Relaxed point defects in SrCa2P2 (Pnma)

Each is one defect in a periodic cell, named by the atoms that it adds and removes. Nearby atoms may have rearranged, and its site needn't be the most stable one. Unless it was free, the lattice is the bulk crystal's, which may come from another functional.

Ca in place of one P atom (Ca33P31Sr16, charge +2, atomic moments summing to 0.2 μB), loosely relaxed in r2SCAN+rVV10:
80
Lattice="7.7529 -8.4192 0 7.7529 8.4192 0 0 0 16.2497" pbc="T T T"
P 5.848 -1.065 0.655
P 5.776 3.16 0.679
P 5.939 -5.302 0.808
P 13.702 -1.005 0.818
Ca 8.797 -4.877 0.937
Ca 8.854 6.986 1.01
Ca 8.707 -1.005 1.062
Ca 8.689 3.103 1.077
Sr 3.986 -3.123 1.724
Sr 11.781 -3.131 1.7
Sr 3.994 1.006 1.742
Sr 11.687 1.065 1.74
Ca 7.357 -7.377 2.283
P 8.923 -3.061 3.295
P 8.908 1.031 3.329
P 8.855 5.073 3.33
Ca 6.562 -0.952 3.525
Ca 6.559 3.053 3.533
Ca 6.559 -4.718 3.597
Ca 6.577 6.821 3.625
Ca 2.694 -1.157 4.571
Ca 10.502 -1.035 4.629
P 13.113 1.059 4.595
Ca 10.491 3.127 4.633
Ca 10.484 -5.165 4.656
P 4.898 1.067 4.835
P 4.943 -3.043 4.914
P 4.921 5.148 4.917
Sr 7.907 -7.377 6.442
Sr 7.884 1.054 6.424
Sr 7.903 -3.092 6.479
Sr 7.927 5.184 6.467
Ca 4.892 -5.231 7.087
Ca 12.637 -1.083 7.089
Ca 4.785 -1.012 7.087
Ca 4.813 3.118 7.109
P 9.736 -1.021 7.434
P 9.744 3.115 7.444
P 9.657 -5.246 7.462
P 1.904 -1.077 7.471
P 5.86 -3.134 8.827
P 5.851 1.048 8.819
P 13.617 1.049 8.784
P 5.863 5.242 8.826
Ca 2.952 -3.168 9.206
Ca 10.703 -3.148 9.205
Ca 2.915 1.046 9.221
Ca 10.714 1.049 9.205
Sr 7.633 -5.257 9.877
Sr 7.648 -1.033 9.88
Sr 7.65 3.136 9.88
Sr 7.634 7.359 9.886
P 10.509 -5.281 11.445
P 10.533 -1.043 11.414
P 10.531 3.144 11.419
P 2.754 -1.038 11.452
Ca 5.055 1.048 11.631
Ca 12.825 1.051 11.606
Ca 5.049 5.239 11.65
Ca 5.045 -3.132 11.652
Ca 8.948 -3.134 12.705
Ca 1.156 1.052 12.75
Ca 8.93 1.051 12.736
Ca 8.946 5.236 12.718
P 6.644 -5.258 12.983
P 14.395 -1.056 12.99
P 6.631 -1.043 12.965
P 6.629 3.148 12.975
Sr 3.714 -1.02 14.545
Sr 11.562 -1.002 14.453
Sr 3.724 3.113 14.535
Sr 11.558 3.127 14.472
Ca 6.816 -7.367 15.123
Ca 6.799 -3.095 15.116
Ca 6.803 5.213 15.137
Ca 6.82 1.048 15.167
P 9.797 -3.036 15.483
P 9.771 5.139 15.494
P 9.764 1.054 15.572
P 1.821 1.069 15.799

Ca in place of one P atom (Ca33P31Sr16, charge +4, atomic moments summing to 0.2 μB), relaxed in r2SCAN+rVV10:
80
Lattice="7.7529 -8.4192 0 7.7529 8.4192 0 0 0 16.2497" pbc="T T T"
P 5.798 -1.063 0.687
P 5.801 3.164 0.685
P 5.917 -5.301 0.797
P 13.668 -1.015 0.798
Ca 8.745 -4.831 0.887
Ca 8.743 6.932 0.887
Ca 8.692 -1 1.034
Ca 8.695 3.1 1.034
Sr 4.016 -3.175 1.67
Sr 11.771 -3.148 1.669
Sr 11.669 1.056 1.723
Sr 4.05 1.053 1.753
Ca 7.312 -7.368 2.134
P 8.931 -3.171 3.286
P 8.921 1.052 3.34
P 8.931 5.272 3.286
Ca 6.577 -0.963 3.543
Ca 6.576 3.066 3.541
Ca 6.528 -4.745 3.617
Ca 6.529 6.846 3.617
Ca 10.488 -1.09 4.641
P 13.231 1.051 4.559
Ca 10.492 3.192 4.637
Ca 10.538 -5.148 4.727
Ca 2.785 -1.168 4.727
P 4.86 1.052 4.796
P 4.956 -3.034 4.931
P 4.955 5.137 4.931
Sr 7.905 1.047 6.442
Sr 7.906 -7.37 6.519
Sr 7.906 -3.104 6.507
Sr 7.904 5.211 6.507
Ca 4.889 -5.223 7.122
Ca 12.645 -1.095 7.121
Ca 4.83 -1.013 7.16
Ca 4.83 3.115 7.16
P 9.748 -1.028 7.419
P 9.744 3.13 7.417
P 9.674 -5.246 7.478
P 1.922 -1.073 7.478
P 5.863 -3.138 8.844
P 5.87 1.05 8.823
P 13.618 1.051 8.791
P 5.864 5.239 8.844
Ca 2.947 -3.175 9.219
Ca 10.701 -3.143 9.218
Ca 2.92 1.05 9.241
Ca 10.707 1.052 9.199
Sr 7.633 -5.253 9.893
Sr 7.659 -1.036 9.892
Sr 7.659 3.136 9.895
Sr 7.633 7.353 9.893
P 10.535 -1.041 11.406
P 10.532 3.143 11.409
P 10.507 -5.294 11.462
P 2.753 -1.027 11.464
Ca 5.064 1.048 11.622
Ca 12.816 1.051 11.596
Ca 5.042 -3.128 11.652
Ca 5.042 5.227 11.653
Ca 8.952 -3.134 12.696
Ca 8.927 1.049 12.722
Ca 1.141 1.05 12.724
Ca 8.948 5.234 12.696
P 6.654 -5.263 12.988
P 14.405 -1.054 12.988
P 6.62 -1.04 12.975
P 6.619 3.136 12.975
Sr 11.555 -0.999 14.432
Sr 11.555 3.099 14.434
Sr 3.698 -0.999 14.533
Sr 3.697 3.101 14.533
Ca 6.787 -7.369 15.084
Ca 6.771 -3.075 15.072
Ca 6.816 1.049 15.142
Ca 6.769 5.176 15.071
P 9.788 -3.029 15.468
P 9.787 5.131 15.468
P 9.75 1.05 15.566
P 1.784 1.05 15.97

One Ca vacancy (Ca63P64Sr32, charge -2), relaxed in r2SCAN+rVV10:
159
Lattice="0 16.8383 0 15.5058 8.4192 0 0 8.4192 -16.2497" pbc="T T T"
P 5.799 11.577 -15.551
P 5.807 15.794 -15.566
P 13.556 15.789 -15.553
P 5.807 19.988 -15.566
P 13.556 19.995 -15.552
P 5.799 24.207 -15.551
P 13.544 24.208 -15.562
P 13.545 28.414 -15.562
Ca 0.968 11.576 -15.169
Ca 0.965 15.787 -15.188
Ca 8.708 15.799 -15.183
Ca 0.965 19.992 -15.188
Ca 8.708 19.98 -15.184
Ca 0.968 24.203 -15.168
Ca 8.705 24.198 -15.167
Ca 8.705 28.42 -15.166
Sr 4.02 13.693 -14.513
Sr 4.023 17.891 -14.52
Sr 11.77 17.892 -14.501
Sr 4.021 22.09 -14.512
Sr 11.771 22.098 -14.506
Sr 4.009 26.31 -14.484
Sr 11.763 26.311 -14.506
Sr 11.771 30.523 -14.506
P 1.164 9.471 -12.967
P 1.141 13.71 -12.978
P 8.895 13.68 -12.955
P 1.145 17.89 -12.963
P 8.907 17.89 -12.952
P 1.141 22.071 -12.977
P 8.895 22.1 -12.955
P 8.905 26.309 -12.96
Ca 6.589 11.581 -12.7
Ca 6.607 15.782 -12.726
Ca 14.384 15.8 -12.704
Ca 6.608 20.003 -12.726
Ca 14.384 19.986 -12.703
Ca 6.589 24.204 -12.7
Ca 14.362 24.209 -12.742
Ca 14.362 28.415 -12.742
Ca 2.75 11.636 -11.614
Ca 2.738 15.791 -11.637
Ca 10.484 15.773 -11.615
Ca 2.738 19.989 -11.636
Ca 10.484 20.009 -11.615
Ca 2.75 24.145 -11.613
Ca 10.495 24.191 -11.631
Ca 10.495 28.428 -11.63
P 5.016 9.473 -11.383
P 5.02 13.7 -11.412
P 12.771 13.684 -11.421
P 5.028 17.892 -11.411
P 12.777 17.892 -11.404
P 5.021 22.084 -11.411
P 12.771 22.101 -11.42
P 12.783 26.312 -11.408
Sr 0.119 5.202 -9.871
Sr 7.945 9.472 -9.852
Sr 0.119 13.742 -9.872
Sr 0.143 17.891 -9.856
Sr 7.894 17.892 -9.851
Sr 0.249 9.472 -9.829
Sr 7.853 13.651 -9.832
Sr 7.854 22.131 -9.833
Ca 4.833 15.774 -9.187
Ca 12.631 15.802 -9.176
Ca 4.834 20.01 -9.187
Ca 12.632 19.982 -9.176
Ca 12.609 24.197 -9.177
Ca 12.608 28.426 -9.177
Ca 4.714 7.551 -8.998
Ca 4.713 11.393 -8.998
P 1.872 7.26 -8.888
P 1.872 11.683 -8.888
P 9.727 11.601 -8.812
P 1.93 15.813 -8.802
P 9.671 15.778 -8.801
P 1.93 19.968 -8.802
P 9.672 20.004 -8.8
P 9.727 24.181 -8.813
P 6.126 9.472 -7.462
P 5.82 13.667 -7.43
P 13.627 13.706 -7.418
P 5.853 17.892 -7.44
P 13.601 17.892 -7.423
P 5.821 22.116 -7.43
P 13.629 22.077 -7.418
P 13.597 26.311 -7.43
Ca 2.915 5.256 -7.055
Ca 10.661 9.472 -7.059
Ca 2.914 13.686 -7.055
Ca 10.707 13.69 -7.053
Ca 10.681 17.89 -7.051
Ca 10.708 22.092 -7.053
Ca 2.934 17.891 -7.046
Sr 0.039 7.43 -6.448
Sr 0.039 11.514 -6.448
Sr 7.614 15.773 -6.383
Sr 7.614 20.009 -6.383
Sr 15.389 24.204 -6.382
Sr 15.389 28.417 -6.382
Sr 7.666 11.618 -6.343
Sr 7.666 24.165 -6.343
Ca 4.685 9.472 -5.017
P 10.52 11.583 -4.823
P 2.743 15.82 -4.83
P 10.49 15.784 -4.829
P 2.743 19.962 -4.829
P 10.49 19.996 -4.828
P 10.52 24.198 -4.823
P 2.733 7.231 -4.734
P 2.732 11.712 -4.734
Ca 5.02 5.266 -4.597
Ca 12.781 9.473 -4.607
Ca 5.019 13.68 -4.598
Ca 12.824 13.718 -4.615
Ca 5.03 17.892 -4.602
Ca 12.817 17.891 -4.62
Ca 12.825 22.065 -4.615
Ca 1.151 5.225 -3.494
Ca 1.182 9.471 -3.516
Ca 8.874 9.47 -3.539
Ca 1.151 13.718 -3.494
Ca 8.907 13.673 -3.505
Ca 1.162 17.89 -3.508
Ca 8.905 17.89 -3.509
Ca 8.907 22.107 -3.505
P 6.611 7.361 -3.303
P 6.611 11.584 -3.303
P 14.367 11.573 -3.273
P 6.621 15.797 -3.274
P 14.375 15.8 -3.27
P 6.621 19.986 -3.273
P 14.376 19.983 -3.269
P 14.367 24.21 -3.273
Sr 3.753 7.372 -1.771
Sr 3.753 11.571 -1.772
Sr 3.748 3.158 -1.727
Sr 11.5 7.372 -1.739
Sr 11.5 11.57 -1.739
Sr 3.748 15.785 -1.728
Sr 11.499 15.791 -1.734
Sr 11.499 19.99 -1.734
Ca 6.799 5.274 -1.07
Ca 6.779 9.472 -1.123
Ca 14.559 9.473 -1.059
Ca 6.799 13.672 -1.07
Ca 14.558 13.685 -1.057
Ca 6.799 17.892 -1.058
Ca 14.56 17.892 -1.072
Ca 14.558 22.099 -1.056
P 1.968 5.255 -0.664
P 1.966 9.471 -0.678
P 9.708 9.471 -0.693
P 1.969 13.687 -0.664
P 9.72 13.679 -0.673
P 1.968 17.89 -0.676
P 9.712 17.89 -0.671
P 9.72 22.101 -0.673

One Sr vacancy (Ca64P64Sr31, charge -2), relaxed in r2SCAN+rVV10:
159
Lattice="0 16.8383 0 15.5058 8.4192 0 0 8.4192 -16.2497" pbc="T T T"
P 5.807 11.582 -15.59
P 5.783 15.779 -15.589
P 13.553 15.798 -15.597
P 5.783 20.004 -15.589
P 13.553 19.986 -15.597
P 5.807 24.202 -15.59
P 13.552 24.2 -15.578
P 13.552 28.421 -15.577
Ca 0.949 11.583 -15.218
Ca 0.962 15.777 -15.191
Ca 8.702 15.789 -15.198
Ca 0.962 20.004 -15.191
Ca 8.702 19.991 -15.198
Ca 0.95 24.199 -15.218
Ca 8.721 24.197 -15.192
Ca 8.721 28.421 -15.192
Sr 4.008 26.311 -14.555
Sr 4.005 13.658 -14.502
Sr 4.013 17.891 -14.523
Sr 11.75 17.891 -14.549
Sr 4.005 22.125 -14.502
Sr 11.802 22.074 -14.506
Sr 11.785 26.31 -14.517
Sr 11.802 30.547 -14.506
P 1.169 9.472 -13.181
P 1.147 13.663 -12.973
P 8.902 13.677 -12.987
P 1.15 17.891 -12.981
P 8.842 17.891 -12.999
P 1.147 22.118 -12.974
P 8.902 22.104 -12.987
P 8.903 26.309 -12.976
Ca 6.593 11.581 -12.754
Ca 6.596 15.795 -12.756
Ca 6.596 19.99 -12.756
Ca 6.593 24.203 -12.755
Ca 14.393 15.92 -12.682
Ca 14.393 19.863 -12.682
Ca 14.368 24.175 -12.741
Ca 14.368 28.446 -12.74
Ca 2.728 15.766 -11.65
Ca 10.484 15.787 -11.652
Ca 10.483 19.993 -11.652
Ca 10.495 24.195 -11.657
Ca 10.496 28.422 -11.657
Ca 2.6 7.53 -11.594
Ca 2.599 11.415 -11.594
Ca 2.728 20.017 -11.65
P 12.603 17.891 -11.544
P 5.016 9.474 -11.445
P 5.039 13.699 -11.433
P 12.793 13.704 -11.427
P 5.009 17.893 -11.423
P 5.039 22.087 -11.433
P 12.793 22.079 -11.427
P 12.781 26.31 -11.433
Sr 0.174 5.315 -9.876
Sr 7.892 9.472 -9.882
Sr 0.174 13.629 -9.875
Sr 7.9 13.687 -9.881
Sr 0.148 17.891 -9.888
Sr 7.895 17.891 -9.88
Sr 7.9 22.095 -9.88
Ca 4.827 11.609 -9.236
Ca 4.836 15.784 -9.207
Ca 12.7 15.932 -9.245
Ca 12.699 19.851 -9.245
Ca 4.836 20 -9.207
Ca 4.827 24.175 -9.236
Ca 12.615 24.176 -9.218
Ca 12.615 28.445 -9.217
P 1.971 7.348 -8.812
P 1.971 11.597 -8.812
P 9.691 11.58 -8.835
P 1.921 15.789 -8.829
P 9.682 15.794 -8.832
P 1.921 19.993 -8.829
P 9.682 19.988 -8.831
P 9.691 24.201 -8.835
P 5.87 9.473 -7.481
P 5.857 13.688 -7.455
P 13.611 13.713 -7.476
P 5.842 17.892 -7.455
P 5.858 22.096 -7.455
P 13.611 22.071 -7.475
P 13.605 26.311 -7.466
P 13.444 17.892 -7.311
Ca 2.922 9.473 -7.182
Ca 2.926 5.287 -7.082
Ca 2.926 13.658 -7.081
Ca 10.709 13.722 -7.109
Ca 2.923 17.891 -7.085
Ca 10.709 22.06 -7.109
Ca 10.694 26.31 -7.093
Ca 10.649 17.89 -7.041
Sr 15.397 15.859 -6.521
Sr 15.397 19.924 -6.521
Sr 7.637 11.581 -6.42
Sr 7.631 15.787 -6.406
Sr 7.631 19.996 -6.405
Sr 7.637 24.202 -6.42
Sr 15.38 24.183 -6.424
Sr 15.38 28.438 -6.425
P 10.503 11.576 -4.866
P 2.742 15.782 -4.864
P 2.742 20 -4.864
P 10.503 24.205 -4.867
P 2.751 7.376 -4.84
P 2.75 11.567 -4.84
P 10.471 15.77 -4.825
P 10.471 20.01 -4.825
Ca 5.011 9.471 -4.665
Ca 5.031 5.267 -4.636
Ca 12.792 9.472 -4.639
Ca 5.03 13.677 -4.636
Ca 12.806 13.712 -4.648
Ca 5.026 17.892 -4.631
Ca 12.763 17.893 -4.586
Ca 12.806 22.072 -4.648
Ca 1.149 5.289 -3.554
Ca 1.149 13.654 -3.554
Ca 1.157 17.89 -3.554
Ca 1.154 9.47 -3.541
Ca 8.911 9.471 -3.545
Ca 8.909 13.666 -3.532
Ca 8.903 17.889 -3.517
Ca 8.909 22.114 -3.532
P 6.62 7.371 -3.311
P 6.62 11.575 -3.312
P 14.37 11.583 -3.319
P 6.611 15.788 -3.303
P 14.375 15.785 -3.288
P 6.611 19.997 -3.302
P 14.375 19.999 -3.287
P 14.37 24.202 -3.319
Sr 3.74 3.167 -1.77
Sr 3.741 7.372 -1.757
Sr 11.505 7.369 -1.758
Sr 3.741 11.571 -1.757
Sr 11.505 11.574 -1.759
Sr 3.74 15.777 -1.769
Sr 11.498 15.775 -1.744
Sr 11.498 20.006 -1.744
Ca 6.799 5.263 -1.085
Ca 6.796 9.473 -1.092
Ca 14.567 9.473 -1.092
Ca 6.798 13.683 -1.085
Ca 14.56 13.677 -1.091
Ca 6.797 17.892 -1.077
Ca 14.56 17.892 -1.079
Ca 14.56 22.106 -1.09
P 1.975 17.891 -0.755
P 1.965 5.268 -0.709
P 1.96 9.471 -0.691
P 9.702 9.471 -0.717
P 1.965 13.674 -0.709
P 9.715 13.671 -0.696
P 9.722 17.89 -0.694
P 9.715 22.109 -0.696
